Relaxed structures: Fd-3m Gd2Ti2O7(100) on C2/c BiVO4(010)

1 cell of Gd2Ti2O7(100) on 2 of BiVO4(010), with [01-1] along [100]; the film is strained by +1.0% and +0.9% in the plane and −0.6% along its normal. The learned potential PET-MAD placed the film on the substrate, for up to three pairs of terminations. DFT then relaxed up to 6 Å on each side of the interface, with the rest of the substrate held and the rest of the film rigid, and the same atoms of each slab alone.

The interface (16 Bi, 16 Gd, 120 O, 16 Ti and 16 V atoms), relaxed in r2SCAN+rVV10:
184
Lattice="-5.1087 5.1177 0 -5.112 -5.1177 0 0 0 60.48" pbc="T T F"
O -4.595 -1.139 7.914
O -8.204 1.145 7.909
O -3.094 1.145 7.909
O -4.593 3.979 7.914
Bi -6.381 -2.555 8.885
V -8.945 0.001 8.851
V -3.835 0.001 8.851
Bi -6.38 2.562 8.885
O -7.616 -0.827 9.737
O -2.506 -0.827 9.737
O -5.147 -4.286 9.757
O -5.145 0.831 9.757
O -5.132 -1.796 10.69
O -7.636 1.801 10.697
O -2.525 1.801 10.697
O -5.131 3.321 10.69
V -3.833 -2.56 11.592
Bi -6.386 -0.001 11.594
Bi -1.275 -0.001 11.594
V -3.831 2.557 11.592
O -4.519 -3.791 12.538
O -8.263 -1.323 12.532
O -3.153 -1.323 12.532
O -4.517 1.327 12.538
O -5.676 -1.288 13.64
O -7.1 1.288 13.64
O -1.99 1.288 13.64
O -5.674 3.829 13.64
V -6.389 -2.559 14.562
Bi -8.943 0 14.557
Bi -3.833 0 14.557
V -6.387 2.559 14.562
O -5.112 -3.282 15.478
O -7.666 -1.835 15.478
O -2.555 -1.835 15.478
O -5.11 1.835 15.478
O -5.111 -0.724 16.516
O -7.665 0.723 16.516
O -2.555 0.723 16.516
O -5.109 4.394 16.516
Bi -3.834 -2.559 17.437
V -6.388 0 17.432
V -1.278 0 17.432
Bi -3.832 2.559 17.437
O -5.676 -3.847 18.354
O -7.101 -1.271 18.354
O -1.991 -1.271 18.354
O -5.675 1.271 18.354
O -4.546 -1.271 19.422
O -8.23 1.271 19.422
O -3.12 1.271 19.422
O -4.544 3.847 19.422
Bi -6.389 -2.559 20.339
V -8.943 0 20.344
V -3.833 0 20.344
Bi -6.387 2.559 20.339
O -5.112 -4.394 21.26
O -7.666 -0.724 21.26
O -2.556 -0.723 21.26
O -5.11 0.723 21.26
O -5.111 -1.835 22.299
O -7.665 1.835 22.299
O -2.555 1.835 22.299
O -5.109 3.282 22.299
V -3.834 -2.559 23.215
Bi -6.388 0 23.22
Bi -1.278 0 23.22
V -3.832 2.559 23.215
O -4.547 -3.829 24.136
O -8.231 -1.288 24.136
O -3.12 -1.288 24.136
O -4.545 1.288 24.136
O -5.649 -1.302 25.168
O -7.119 1.247 25.223
O -1.943 1.331 25.21
O -5.694 3.815 25.201
V -6.364 -2.519 26.127
Bi -8.993 -0.057 26.103
V -6.429 2.545 26.117
Bi -3.817 0.044 26.155
O -2.639 -1.905 27.021
O -7.64 -1.768 26.985
O -5.19 1.824 27.047
O -5.078 -3.285 27.066
O -5.086 -0.777 27.92
O -5.458 4.454 28.028
O -2.687 0.891 28.067
O -7.776 0.62 28.3
Bi -3.875 -2.705 28.847
V -6.264 -0.056 28.975
V -1.402 0.111 29.074
Bi -3.826 2.507 29.085
O -5.431 1.128 29.832
O -5.494 -3.923 29.969
O -6.571 -1.312 30.04
O -2.191 -1.09 29.998
O -2.864 1.589 30.671
Ti -6.552 -2.679 31.761
Gd -3.491 -0.307 31.862
O -4.767 -2.335 32.42
O -7.381 -1.411 32.652
O -4.937 0.875 32.902
O -1.981 1.096 32.899
O -5.039 4.255 32.939
O -2.604 -1.438 33.567
Gd -3.943 2.564 33.924
Ti -1.094 -0.254 34.083
Ti -3.962 -2.591 34.206
Gd -6.382 -0.004 34.234
O -5.138 -3.961 34.973
O -7.72 1.581 35.215
O -4.803 -1.388 35.262
O -7.738 -1.423 35.371
O -2.628 0.655 35.426
O -5.566 3.653 35.413
O -5.219 1.122 35.947
Gd -6.515 -2.75 36.603
Gd -9.01 -0.189 36.648
Ti -3.818 -0.067 36.619
Ti -6.437 2.406 36.672
O -2.638 -1.435 37.419
O -5.191 -3.994 37.89
O -5.2 -0.963 37.884
O -7.271 1.134 37.896
O -3.107 1.119 37.894
O -5.183 3.21 37.883
O -7.746 -1.433 38.36
Gd -3.915 -2.714 39.15
Ti -6.469 -0.153 39.15
Gd -1.359 -0.156 39.148
Ti -3.913 2.406 39.148
O -5.189 1.124 39.937
O -5.66 -1.44 40.403
O -2.635 -1.435 40.409
O -7.739 0.649 40.414
O -2.642 1.596 40.414
O -4.717 3.691 40.403
O -5.192 -3.994 40.88
Ti -6.47 -2.712 41.667
Ti -9.027 -0.155 41.669
Gd -3.913 -0.154 41.667
Gd -6.468 2.403 41.669
O -7.748 -1.435 42.457
O -5.184 -1.908 42.921
O -8.217 1.119 42.931
O -5.189 1.124 42.928
O -2.16 1.134 42.933
O -5.198 4.154 42.922
O -2.635 -1.433 43.398
Ti -3.915 -2.712 44.186
Gd -6.47 -0.156 44.186
Ti -1.359 -0.153 44.187
Gd -3.913 2.404 44.187
O -5.191 -3.994 44.975
O -7.745 -1.435 45.447
O -4.719 -1.427 45.441
O -5.659 3.677 45.441
O -2.628 0.649 45.452
O -7.753 1.596 45.451
O -5.191 1.124 45.918
Gd -6.443 -2.76 46.665
Ti -3.903 -0.212 46.672
Gd -8.998 -0.117 46.74
Ti -6.546 2.303 46.687
O -2.643 -1.425 47.374
O -7.188 0.98 47.76
O -5.195 -1.131 47.931
O -5.259 -4.033 47.995
O -5.306 3.259 48.12
O -3.132 1.01 48.195
O -7.857 -1.553 48.265
Ti -6.5 -0.419 49.095
Gd -1.558 -0.32 49.136
Ti -4.11 2.372 49.148
Gd -4.359 -2.659 49.554
O -5.293 1.034 49.767
O -7.944 0.622 50.105
O -6.039 -1.532 50.388
O -2.526 -1.75 50.484
O -5.373 -4.407 50.796
O -4.335 3.156 50.899
Ti -9.004 -0.14 51.373
Gd -6.543 1.813 51.379
O -8.017 0.657 52.628

The strained slab of Fd-3m Gd2Ti2O7(100) alone (16 Gd, 56 O and 16 Ti atoms), relaxed in r2SCAN+rVV10:
88
Lattice="-5.1087 5.1177 0 -5.112 -5.1177 0 0 0 35.84" pbc="T T F"
O -2.152 1.375 6.902
Gd -3.318 -0.142 8.116
Ti -6.51 -2.761 8.178
O -4.706 -2.337 8.697
O -7.396 -1.293 8.736
O -4.893 0.959 9.017
O -5.181 4.502 9.152
O -2.165 1.29 9.438
O -2.599 -1.355 9.823
Gd -4.017 2.807 9.991
Ti -3.922 -2.543 10.443
Gd -6.332 0.012 10.405
Ti -1.148 -0.142 10.478
O -5.113 -3.908 11.298
O -7.673 1.595 11.408
O -7.739 -1.397 11.542
O -4.801 -1.346 11.484
O -5.546 3.672 11.643
O -2.551 0.56 11.8
O -5.226 1.122 12.202
Gd -6.545 -2.748 12.844
Gd -8.997 -0.182 12.899
Ti -3.845 -0.097 12.903
Ti -6.432 2.381 12.911
O -2.658 -1.444 13.672
O -5.211 -4.003 14.143
O -5.22 -0.973 14.137
O -7.291 1.124 14.149
O -3.127 1.109 14.147
O -5.203 3.2 14.136
O -7.766 -1.443 14.613
Gd -3.935 -2.723 15.403
Ti -6.489 -0.162 15.403
Gd -1.38 -0.165 15.401
Ti -3.933 2.397 15.401
O -5.209 1.115 16.19
O -5.681 -1.45 16.656
O -2.655 -1.444 16.662
O -7.759 0.639 16.667
O -2.662 1.586 16.667
O -4.737 3.681 16.656
O -5.213 -4.003 17.133
Ti -6.49 -2.722 17.92
Ti -9.047 -0.164 17.922
Gd -3.933 -0.164 17.92
Gd -6.488 2.394 17.922
O -7.769 -1.445 18.71
O -5.205 -1.917 19.174
O -8.238 1.109 19.185
O -5.21 1.115 19.181
O -2.18 1.124 19.186
O -5.218 4.145 19.175
O -2.655 -1.443 19.651
Ti -3.935 -2.721 20.439
Gd -6.49 -0.165 20.439
Ti -1.379 -0.162 20.441
Gd -3.933 2.395 20.441
O -5.211 -4.003 21.228
O -7.766 -1.445 21.7
O -4.739 -1.437 21.694
O -2.649 0.639 21.705
O -7.773 1.586 21.704
O -5.679 3.668 21.694
O -5.211 1.115 22.171
Gd -6.463 -2.769 22.918
Ti -3.923 -0.221 22.926
Ti -6.567 2.294 22.94
Gd -9.019 -0.127 22.994
O -2.663 -1.435 23.627
O -7.208 0.97 24.013
O -5.279 -4.043 24.249
O -5.215 -1.14 24.184
O -3.152 1 24.448
O -5.326 3.25 24.373
O -7.877 -1.563 24.518
Ti -6.52 -0.428 25.348
Gd -1.579 -0.33 25.389
Ti -4.13 2.362 25.401
Gd -4.379 -2.668 25.808
O -5.314 1.025 26.02
O -7.964 0.612 26.358
O -6.059 -1.541 26.642
O -2.546 -1.759 26.738
O -5.393 -4.416 27.049
O -4.355 3.146 27.152
Ti -9.024 -0.15 27.626
Gd -6.563 1.804 27.632
O -8.037 0.648 28.881

The interface (16 Bi, 16 Gd, 120 O, 16 Ti and 16 V atoms), relaxed in r2SCAN+rVV10:
184
Lattice="-5.1087 5.1177 0 -5.112 -5.1177 0 0 0 60.48" pbc="T T F"
O -4.989 -1.79 7.834
O -7.814 1.825 7.805
O -2.704 1.825 7.805
O -4.987 3.327 7.834
V -3.837 -2.558 8.761
Bi -6.379 -0.02 8.792
Bi -1.269 -0.02 8.792
V -3.836 2.559 8.761
O -4.661 -3.889 9.646
O -4.659 1.229 9.646
O -8.112 -1.245 9.658
O -3.001 -1.245 9.658
O -5.63 -1.258 10.604
O -7.146 1.259 10.603
O -2.035 1.259 10.603
O -5.629 3.86 10.604
V -6.392 -2.56 11.503
Bi -8.941 0.001 11.507
Bi -3.83 0.001 11.507
V -6.391 2.558 11.503
O -5.154 -3.247 12.443
O -7.625 -1.872 12.448
O -2.515 -1.872 12.448
O -5.153 1.871 12.443
O -5.111 -0.724 13.535
O -7.665 0.723 13.535
O -2.555 0.723 13.535
O -5.109 4.394 13.535
Bi -3.834 -2.559 14.456
V -6.388 0 14.451
V -1.278 0 14.451
Bi -3.832 2.559 14.456
O -5.676 -3.847 15.372
O -7.101 -1.271 15.372
O -1.991 -1.271 15.372
O -5.675 1.271 15.372
O -4.546 -1.271 16.44
O -8.23 1.271 16.44
O -3.12 1.271 16.44
O -4.544 3.847 16.44
Bi -6.389 -2.559 17.357
V -8.943 0 17.362
V -3.833 0 17.362
Bi -6.387 2.559 17.357
O -5.112 -4.394 18.278
O -7.666 -0.724 18.278
O -2.556 -0.723 18.278
O -5.11 0.723 18.278
O -5.111 -1.835 19.317
O -7.665 1.835 19.317
O -2.555 1.835 19.317
O -5.109 3.282 19.317
V -3.834 -2.559 20.233
Bi -6.388 0 20.238
Bi -1.278 0 20.238
V -3.832 2.559 20.233
O -4.547 -3.829 21.155
O -8.231 -1.288 21.155
O -3.12 -1.288 21.155
O -4.545 1.288 21.155
O -5.676 -1.288 22.222
O -7.1 1.288 22.222
O -1.99 1.288 22.222
O -5.674 3.829 22.222
V -6.389 -2.559 23.144
Bi -8.943 0 23.139
Bi -3.833 0 23.139
V -6.387 2.559 23.144
O -5.112 -3.282 24.06
O -7.666 -1.835 24.06
O -2.555 -1.835 24.06
O -5.11 1.835 24.06
O -5.164 -0.725 25.062
O -7.692 0.739 25.118
O -2.576 0.706 25.133
O -5.121 4.399 25.091
V -6.39 0 26.004
V -1.268 -0.011 26.027
Bi -3.803 2.538 25.992
Bi -3.821 -2.585 26.055
O -5.68 -3.864 26.935
O -5.612 1.253 26.876
O -7.085 -1.268 26.952
O -1.961 -1.292 26.963
O -8.243 1.284 27.921
O -4.611 3.862 28.029
O -4.454 -1.134 28.079
O -3.061 1.373 28.055
V -8.914 0.048 28.901
Bi -6.223 2.571 28.859
Bi -6.541 -2.494 28.964
V -3.621 -0.019 29.008
O -7.628 -0.638 29.75
O -2.31 -0.878 29.797
O -4.885 -4.283 29.978
O -4.724 0.566 30.153
O -2.416 1.708 30.731
O -5.136 3.102 30.747
Ti -4.052 1.917 31.622
Gd -1.047 -0.091 31.678
O -5.06 0.816 32.796
O -2.245 -1.495 32.965
O -4.264 3.442 33.017
O -2.497 1.376 33.131
O -5.065 -4.294 33.625
Gd -6.242 2.194 34.145
Gd -3.675 -0.399 34.162
Ti -6.455 -3.208 34.41
Ti -9.034 -0.546 34.366
O -7.576 -1.74 35.115
O -7.97 0.857 35.316
O -4.991 -2.163 35.368
O -5.024 0.834 35.533
O -5.082 3.791 35.532
O -2.068 0.757 35.594
O -2.467 -1.748 36.081
Ti -3.711 -2.958 36.657
Gd -6.337 -0.469 36.677
Gd -3.797 2.04 36.814
Ti -1.184 -0.473 36.911
O -5.039 -4.332 37.551
O -7.59 -1.774 38.022
O -4.561 -1.783 38.027
O -2.489 0.314 38.016
O -7.584 1.258 38.015
O -5.506 3.349 38.026
O -5.034 0.783 38.492
Gd -6.315 -3.054 39.281
Gd -8.87 -0.494 39.28
Ti -3.759 -0.497 39.281
Ti -6.313 2.062 39.28
O -2.48 -1.774 40.069
O -5.036 -4.332 40.541
O -5.029 -1.299 40.546
O -7.118 0.777 40.535
O -2.949 0.791 40.535
O -5.042 2.872 40.545
O -7.592 -1.774 41.012
Gd -3.759 -3.053 41.801
Ti -6.317 -0.495 41.801
Gd -1.202 -0.496 41.799
Ti -3.758 2.062 41.799
O -5.037 0.785 42.589
O -5.508 -1.769 43.063
O -2.48 -1.774 43.059
O -7.599 0.314 43.054
O -2.473 1.258 43.053
O -4.559 3.334 43.065
O -5.036 -4.334 43.53
Ti -6.315 -3.056 44.318
Ti -8.869 -0.497 44.319
Gd -3.76 -0.494 44.318
Gd -6.313 2.064 44.319
O -7.59 -1.774 45.107
O -5.043 -2.246 45.583
O -8.06 0.791 45.573
O -5.034 0.785 45.579
O -2.007 0.777 45.573
O -5.027 3.819 45.584
O -2.481 -1.774 46.05
Ti -3.739 -3.033 46.68
Gd -6.33 -0.511 46.783
Ti -1.127 -0.417 46.931
Gd -3.767 2.06 46.911
O -5.021 -4.316 47.501
O -4.62 -1.824 48.025
O -7.562 -1.744 48.016
O -7.639 1.199 48.021
O -2.404 0.419 48.281
O -5.401 3.419 48.279
O -5.006 0.812 48.415
Ti -3.847 -0.671 49.194
Ti -6.485 1.967 49.191
Gd -6.245 -2.967 49.373
Gd -8.789 -0.424 49.371
O -2.513 -1.81 50.024
O -4.826 -4.119 50.52
O -5.021 -1.037 50.474
O -6.86 0.797 50.472
O -7.68 -1.859 50.744
Gd -3.687 -2.986 51.865
Ti -6.603 -0.785 51.869
O -5.448 -1.865 52.76
O -7.68 0.373 52.763

The strained slab of Fd-3m Gd2Ti2O7(100) alone (16 Gd, 56 O and 16 Ti atoms), relaxed in r2SCAN+rVV10:
88
Lattice="-5.1087 5.1177 0 -5.112 -5.1177 0 0 0 35.84" pbc="T T F"
O -2.818 1.256 6.857
O -5.073 3.379 7.102
Gd -1.2 -0.023 7.831
Ti -3.873 2.293 7.874
O -8.418 -1.198 8.963
O -4.998 1.202 8.977
O -2.283 -1.409 9.112
O -2.398 1.507 9.309
O -5.088 -4.396 9.765
Gd -3.738 -0.202 10.195
Gd -6.446 2.182 10.378
Ti -8.892 -0.542 10.495
Ti -6.374 -3.249 10.639
O -7.561 -1.83 11.435
O -4.934 -2.184 11.509
O -7.968 0.82 11.472
O -5.09 3.692 11.551
O -2.087 0.661 11.72
O -5.083 0.815 11.671
O -2.429 -1.845 12.311
Ti -3.712 -3.025 12.874
Gd -6.272 -0.554 12.867
Gd -3.791 2.028 12.925
Ti -1.173 -0.562 13.022
O -5.014 -4.398 13.704
O -7.566 -1.839 14.175
O -4.537 -1.849 14.18
O -2.464 0.248 14.169
O -7.559 1.193 14.168
O -5.482 3.284 14.178
O -5.01 0.718 14.645
Gd -6.29 -3.119 15.434
Gd -8.845 -0.56 15.433
Ti -3.734 -0.562 15.434
Ti -6.289 1.997 15.433
O -2.455 -1.839 16.222
O -5.011 -4.398 16.694
O -5.005 -1.364 16.699
O -7.093 0.712 16.688
O -2.925 0.725 16.688
O -5.017 2.807 16.698
O -7.567 -1.839 17.165
Gd -3.735 -3.119 17.954
Ti -6.292 -0.561 17.954
Gd -1.178 -0.561 17.952
Ti -3.734 1.997 17.952
O -5.013 0.72 18.742
O -5.483 -1.834 19.216
O -2.455 -1.839 19.212
O -7.575 0.248 19.207
O -2.449 1.193 19.206
O -4.535 3.269 19.218
O -5.011 -4.399 19.683
Ti -6.29 -3.121 20.471
Ti -8.845 -0.562 20.472
Gd -3.735 -0.56 20.471
Gd -6.289 1.998 20.472
O -7.565 -1.839 21.26
O -5.019 -2.311 21.736
O -8.035 0.725 21.726
O -5.01 0.72 21.732
O -1.983 0.712 21.726
O -5.003 3.754 21.737
O -2.457 -1.839 22.203
Ti -3.714 -3.098 22.833
Gd -6.305 -0.577 22.935
Ti -1.102 -0.482 23.084
Gd -3.743 1.994 23.064
O -4.996 -4.381 23.654
O -4.596 -1.889 24.178
O -7.538 -1.809 24.169
O -7.615 1.134 24.174
O -2.379 0.354 24.434
O -5.376 3.354 24.432
O -4.981 0.747 24.568
Ti -3.822 -0.737 25.347
Ti -6.46 1.901 25.344
Gd -6.22 -3.032 25.526
Gd -8.764 -0.489 25.524
O -2.488 -1.875 26.177
O -4.996 -1.103 26.627
O -6.836 0.732 26.625
O -4.801 -4.184 26.672
O -7.656 -1.925 26.897
Gd -3.662 -3.051 28.018
Ti -6.579 -0.851 28.022
O -5.423 -1.93 28.913
O -7.655 0.308 28.916

The interface (16 Bi, 16 Gd, 120 O, 16 Ti and 16 V atoms), relaxed in r2SCAN+rVV10:
184
Lattice="-5.1087 5.1177 0 -5.112 -5.1177 0 0 0 60.48" pbc="T T F"
O -4.595 -1.139 7.821
O -8.204 1.145 7.816
O -3.094 1.145 7.816
O -4.593 3.979 7.821
Bi -6.381 -2.555 8.792
V -8.945 0.001 8.758
V -3.835 0.001 8.758
Bi -6.38 2.562 8.792
O -7.616 -0.827 9.645
O -2.506 -0.827 9.645
O -5.147 -4.286 9.664
O -5.145 0.831 9.664
O -5.132 -1.796 10.597
O -7.636 1.801 10.604
O -2.525 1.801 10.604
O -5.131 3.321 10.597
V -3.833 -2.56 11.499
Bi -6.386 -0.001 11.501
Bi -1.275 -0.001 11.501
V -3.831 2.557 11.499
O -4.519 -3.791 12.445
O -8.263 -1.323 12.439
O -3.153 -1.323 12.439
O -4.517 1.327 12.445
O -5.676 -1.288 13.547
O -7.1 1.288 13.547
O -1.99 1.288 13.547
O -5.674 3.829 13.547
V -6.389 -2.559 14.469
Bi -8.943 0 14.464
Bi -3.833 0 14.464
V -6.387 2.559 14.469
O -5.112 -3.282 15.385
O -7.666 -1.835 15.385
O -2.555 -1.835 15.385
O -5.11 1.835 15.385
O -5.111 -0.724 16.424
O -7.665 0.723 16.424
O -2.555 0.723 16.424
O -5.109 4.394 16.424
Bi -3.834 -2.559 17.345
V -6.388 0 17.34
V -1.278 0 17.34
Bi -3.832 2.559 17.345
O -5.676 -3.847 18.262
O -7.101 -1.271 18.262
O -1.991 -1.271 18.262
O -5.675 1.271 18.262
O -4.546 -1.271 19.329
O -8.23 1.271 19.329
O -3.12 1.271 19.329
O -4.544 3.847 19.329
Bi -6.389 -2.559 20.246
Bi -6.387 2.559 20.246
V -8.943 0 20.251
V -3.833 0 20.251
O -5.112 -4.394 21.167
O -7.666 -0.724 21.167
O -2.556 -0.723 21.167
O -5.11 0.723 21.167
O -5.111 -1.835 22.206
O -7.665 1.835 22.206
O -2.555 1.835 22.206
O -5.109 3.282 22.206
V -3.834 -2.559 23.122
Bi -6.388 0 23.127
Bi -1.278 0 23.127
V -3.832 2.559 23.122
O -4.547 -3.829 24.044
O -8.231 -1.288 24.044
O -3.12 -1.288 24.044
O -4.545 1.288 24.044
O -5.654 -1.256 25.118
O -7.098 1.295 25.095
O -1.997 1.338 25.063
O -5.686 3.857 25.136
V -6.387 -2.555 26.004
Bi -8.963 -0.029 25.991
V -6.396 2.55 26.031
Bi -3.857 -0.011 26.056
O -5.131 -3.338 26.874
O -5.127 1.846 26.937
O -7.658 -1.855 26.951
O -2.572 -1.871 26.964
O -5.104 -0.699 27.915
O -7.646 0.783 28.021
O -5.017 4.345 28.045
O -2.415 0.625 28.063
Bi -3.828 -2.717 28.85
V -6.339 -0.022 28.894
V -1.3 -0.209 28.997
Bi -3.766 2.714 28.956
O -7.021 -1.306 29.746
O -2.159 -1.514 29.79
O -5.554 1.062 29.967
O -5.828 -4.22 30.138
O -8.402 1.311 30.741
O -4.684 3.708 30.722
Ti -9.586 0.226 31.614
Gd -6.479 2.338 31.669
O -5.582 -3.886 32.785
O -2.776 -1.586 32.957
O -8.068 0.439 33.012
O -5.017 3.785 33.123
O -5.569 1.24 33.616
Gd -4.201 -2.704 34.133
Gd -1.683 -0.152 34.154
Ti -6.934 0.097 34.358
Ti -4.484 2.632 34.404
O -8.129 -1.364 35.107
O -5.534 -0.968 35.309
O -3.441 1.166 35.359
O -5.561 -3.919 35.523
O -7.715 1.257 35.523
O -5.636 3.357 35.588
O -3.028 -1.363 36.073
Ti -4.234 -0.117 36.649
Gd -6.86 -2.604 36.669
Gd -9.466 -0.031 36.806
Ti -6.867 2.469 36.903
O -5.608 1.211 37.543
O -8.161 -1.348 38.014
O -5.132 -1.338 38.019
O -3.044 0.738 38.007
O -8.17 1.683 38.008
O -6.077 3.765 38.018
O -5.607 -3.905 38.484
Ti -4.331 -2.624 39.273
Gd -6.885 -0.068 39.273
Ti -1.775 -0.066 39.272
Gd -4.33 2.49 39.272
O -3.05 -1.348 40.061
O -5.6 -1.823 40.538
O -8.631 1.206 40.527
O -5.605 1.211 40.533
O -2.578 1.219 40.527
O -5.612 4.242 40.537
O -8.163 -1.348 41.004
Ti -6.888 -2.626 41.793
Ti -9.44 -0.066 41.791
Gd -4.329 -0.068 41.793
Gd -6.883 2.492 41.791
O -5.61 -3.907 42.581
O -8.155 0.738 43.045
O -3.059 1.683 43.046
O -6.079 -1.353 43.055
O -3.051 -1.348 43.052
O -5.13 3.78 43.057
O -5.605 1.213 43.522
Gd -4.331 -2.627 44.31
Ti -6.885 -0.066 44.31
Gd -1.774 -0.068 44.311
Ti -4.329 2.493 44.311
O -8.161 -1.348 45.099
O -5.607 -3.907 45.571
O -5.614 -0.876 45.575
O -7.689 1.219 45.565
O -3.52 1.206 45.565
O -5.599 3.295 45.576
O -3.052 -1.348 46.042
Ti -4.309 -0.089 46.672
Gd -6.901 -2.61 46.774
Gd -9.449 -0.063 46.903
Ti -6.807 2.413 46.923
O -5.59 1.194 47.493
O -8.133 -1.378 48.008
O -5.191 -1.298 48.017
O -3.1 0.797 48.013
O -8.085 1.577 48.273
O -5.972 3.695 48.271
O -5.578 -3.934 48.407
Ti -4.418 -2.45 49.186
Ti -1.946 0.03 49.183
Gd -6.815 -0.154 49.365
Gd -4.249 2.42 49.363
O -3.084 -1.311 50.016
O -5.592 -2.084 50.466
O -5.395 0.998 50.511
O -2.321 1.199 50.464
O -8.251 -1.262 50.736
Ti -7.175 -2.336 51.861
Gd -4.257 -0.135 51.857
O -6.018 -1.256 52.752
O -3.14 1.623 52.755
